Zr4NiIrGe2Si2 (Cm)

This crystal was built from Zr2NiGeSi (C2/m; itself a constructed crystal) by replacing 50% of the Ni by Pt in an ordered pattern, then replacing Pt by Ir.

The geometry is from r2SCAN (our DFT code, 500 eV cutoff) under symmetry constraints. Values from the hybrid HSE06 (our DFT code) and the machine-learned potential PET-OMat-S follow a separate relaxation.

Computing times, on virtual CPUs of a shared AMD EPYC server
Method | k-points | One run
r2SCAN (our DFT code) | 10×10×4 | 4.1 min on 1 CPU
r2SCAN (VASP) | 10×10×4 | not given
r2SCAN+rVV10 (our DFT code) | 10×10×4 | 73 s on 2 CPUs
HSE06 (our DFT code) | 10×10×4 | 91 s on 12 CPUs
PET-OMat-S | n/a | under 1 s on 1 CPU
One run is the wall time to compute the 10-atom cell from scratch, at fixed geometry with those k-points, plus any analysis of its bands, orbitals and charges, which differs between methods.

The properties listed below are for a state with no moment on Ni. HSE06 tends to make a metal's bands too wide and its moments too large, so a GGA is often nearer to measurement. The density of states is a broadened average over interpolated bands, and can be 20% or more from the value at the Fermi level itself.

The crystal is monoclinic (Cm). Its primitive cell in JSON:
{"lattice_angstrom": [[-1.9646, -5.0905, 0.0126], [1.9646, -5.0905, 0.0126], [0.0, 4.6084, 8.4257]], "species": ["Si", "Si", "Ir", "Ni", "Ge", "Ge", "Zr", "Zr", "Zr", "Zr"], "fractional": [[0.3595, 0.3595, 0.4285], [0.6314, 0.6314, 0.5648], [0.2737, 0.2737, 0.6249], [0.7253, 0.7253, 0.3768], [0.4829, 0.4829, 0.1246], [0.5261, 0.5261, 0.8829], [0.9945, 0.9945, 0.3258], [0.0053, 0.0053, 0.6764], [0.1906, 0.1906, 0.1043], [0.8107, 0.8107, 0.8911]]}

Property | r2SCAN | HSE06 | PET-OMat-S
Formation energy (eV/atom) | −0.972 | −1.028 | −0.908
Volume per atom (Å³) | 16.88 | 16.75 | 17.04
Bulk modulus (GPa) | n/a | n/a | 151
Density of states at E_F (states/eV per atom) | 0.47 | 0.37 | n/a

It has no band gap in r2SCAN. It has none in HSE06 either.

At 0 K, PET-OMat-S finds no imaginary vibration in a supercell of 40 atoms.